Relaxed structures: RbCuVN2

In RbCuVN2, every Rb atom was replaced by Na, K or Cs. Each began in the structure of RbCuVN2, and the atoms and the lattice relaxed within its symmetry.

CsCuVN2 (P-4m2), spin-polarized, unstable to distortion according to a learned potential, relaxed in PBEsol (VASP):
{"group": "P-4m2", "cell": {"a": 3.513, "c": 6.754}, "sites": [["Cs", "1a", 0, 0, 0], ["Cu", "1d", 0, 0, 0.5], ["N", "2g", 0, 0.5, 0.6313], ["V", "1c", 0.5, 0.5, 0.5]]}

CsCuVN2 (P-4m2), held on the lattice of RbCuVN2, spin-polarized, relaxed in PBEsol (VASP):
{"group": "P-4m2", "cell": {"a": 3.507, "c": 6.408}, "sites": [["Cs", "1a", 0, 0, 0], ["Cu", "1d", 0, 0, 0.5], ["N", "2g", 0, 0.5, 0.6358], ["V", "1c", 0.5, 0.5, 0.5]]}
